Relaxed point defects in YZnAsO (P4/nmm)

Each is one defect in a periodic cell, named by the atoms that it adds and removes. Nearby atoms may have rearranged, and its site needn't be the most stable one. Unless it was free, the lattice is the bulk crystal's, which may come from another functional.

One O vacancy (As32O31Y32Zn32, charge +2), loosely relaxed in r2SCAN:
127
Lattice="7.8754 7.8754 -8.8793 7.8754 -7.8754 -8.8793 -7.8754 7.8754 -8.8793" pbc="T T T"
As 6.875 6.888 -23.792
Zn 6.908 4.902 -22.21
Zn 4.907 6.905 -22.185
Zn 4.907 10.815 -22.185
As 4.926 4.932 -20.602
As 8.867 4.937 -20.61
As 4.917 8.861 -20.582
Y 2.953 3.141 -19.018
Y 10.828 2.959 -18.863
Y 6.862 2.926 -18.841
Y 2.953 6.926 -18.833
Y 6.876 6.882 -18.825
Y 2.953 10.795 -18.833
O 10.828 0.984 -17.777
O 1.111 2.827 -17.756
O 4.793 2.827 -17.756
O 8.85 2.948 -17.782
O 2.953 4.935 -17.787
O 6.846 4.877 -17.758
O 10.828 4.912 -17.759
O 8.845 6.876 -17.758
O 6.881 8.86 -17.76
O 2.953 12.785 -17.787
O 6.902 0.985 -17.729
O 14.754 0.985 -17.729
O 0.989 6.881 -17.733
O 4.916 6.881 -17.733
O 2.953 8.86 -17.74
O 0.989 10.84 -17.733
Y 8.892 0.985 -16.682
Y 12.764 0.985 -16.683
Y 1.009 4.894 -16.673
Y 4.896 4.894 -16.673
Y 8.85 4.907 -16.691
Y 0.978 8.86 -16.653
Y 4.927 8.86 -16.653
Y 1.009 12.826 -16.672
Y 0.799 0.985 -16.493
Y 5.105 0.984 -16.493
As 2.954 -0.919 -14.97
As 2.953 2.888 -14.97
As 6.905 -0.988 -14.913
As 10.828 -0.98 -14.929
As 10.828 2.949 -14.929
As -1.001 2.956 -14.912
As 6.905 2.956 -14.913
As -0.997 6.903 -14.911
As 2.953 6.889 -14.927
As 6.902 6.904 -14.911
As -0.997 10.816 -14.91
As 2.953 10.831 -14.927
Zn 10.828 -2.956 -13.362
Zn 2.953 -2.946 -13.36
Zn 2.953 4.916 -13.36
Zn 6.873 -2.974 -13.33
Zn 0.995 -0.971 -13.31
Zn 4.91 -0.972 -13.31
Zn 8.874 -0.969 -13.306
Zn -0.984 0.984 -13.292
Zn 2.953 0.985 -13.276
Zn 6.89 0.984 -13.292
Zn 10.828 0.984 -13.328
Zn 0.994 2.942 -13.309
Zn 4.911 2.943 -13.31
Zn 8.874 2.939 -13.306
Zn -0.967 4.943 -13.331
Zn 6.873 4.943 -13.33
Zn -2.962 6.906 -13.308
Zn 0.986 6.896 -13.307
Zn 4.919 6.896 -13.307
Zn -0.993 8.859 -13.297
Zn 2.952 8.86 -13.325
Zn -2.962 10.814 -13.307
Zn 0.986 10.825 -13.306
Zn 4.919 10.825 -13.306
As 4.914 -2.939 -11.731
As 8.855 -2.943 -11.723
As 0.98 0.985 -11.701
As 4.926 0.985 -11.701
As 8.865 0.985 -11.703
As -2.949 4.913 -11.723
As 0.993 4.911 -11.731
As 4.914 4.911 -11.731
As 8.855 4.913 -11.723
As -3.014 8.86 -11.669
As 0.979 8.86 -11.707
As 4.925 8.861 -11.707
Y -4.923 6.704 -10.138
Y 6.919 -4.949 -9.962
Y 2.953 -0.991 -9.953
Y 2.953 2.96 -9.953
Y -1.013 6.919 -9.962
Y 2.953 6.886 -9.983
Y 6.919 6.919 -9.962
Y 6.906 -0.994 -9.946
Y -1 2.963 -9.946
Y 6.906 2.963 -9.946
O 4.931 -4.927 -8.903
O 6.935 -2.998 -8.879
O 4.936 -0.999 -8.879
O 2.953 0.984 -8.881
O 6.9 0.985 -8.881
O -2.959 2.964 -8.853
O 0.969 2.969 -8.878
O 4.937 2.969 -8.879
O 2.953 4.932 -8.879
O -1.029 4.967 -8.879
O 6.935 4.967 -8.879
O 0.975 6.897 -8.902
O 4.931 6.897 -8.902
O -6.764 7.018 -8.876
O -3.082 7.018 -8.876
Y 4.93 -2.968 -7.812
Y 0.978 0.985 -7.806
Y 4.927 0.985 -7.806
Y 0.975 4.938 -7.812
Y 4.93 4.938 -7.812
Y -2.979 4.95 -7.793
As 2.953 -0.988 -6.056
As 2.953 2.957 -6.056
As -0.974 2.94 -6.031
Zn 2.953 -2.95 -4.482
Zn 2.953 0.984 -4.493
Zn 0.993 -0.969 -4.429
Zn -0.978 0.984 -4.416
Zn 0.993 2.939 -4.429
As 1.043 0.985 -2.789
